Relaxed structures: Fm-3m Al(111) on Fm-3m Pt(111)

1 cell of Al(111) on 1 of Pt(111), with [1-10] along [10-1]; the film is strained by −1.1% and −1.1% in the plane and +1.0% along its normal. The learned potential PET-MAD placed the film on the substrate, for up to three pairs of terminations. DFT then relaxed up to 6 Å on each side of the interface, with the rest of the substrate held and the rest of the film rigid, and the same atoms of each slab alone.

The interface (Al6Pt6), relaxed in r2SCAN+rVV10:
12
Lattice="2.7828 0 0 -1.3914 2.4099 0 0 0 38.4" pbc="T T F"
Pt 1.393 0.808 6.746
Pt 0.001 1.607 9.038
Pt 0 0 11.289
Pt 1.373 0.82 13.539
Pt -0.012 1.629 15.815
Pt 0.002 0.019 18.176
Al 0.004 1.626 20.131
Al 1.396 0.825 22.412
Al 0.037 0.004 24.734
Al 0.037 1.611 27.054
Al 1.43 0.803 29.367
Al -1.356 2.404 31.7

The strained slab of Fm-3m Al(111) alone (Al6), relaxed in r2SCAN+rVV10:
6
Lattice="2.7828 0 0 -1.3914 2.4099 0 0 0 25.6" pbc="T T F"
Al 0.019 1.63 6.994
Al 1.411 0.825 9.327
Al 0.017 0.023 11.641
Al 0.017 1.629 13.96
Al 1.41 0.822 16.274
Al 0.015 0.013 18.607
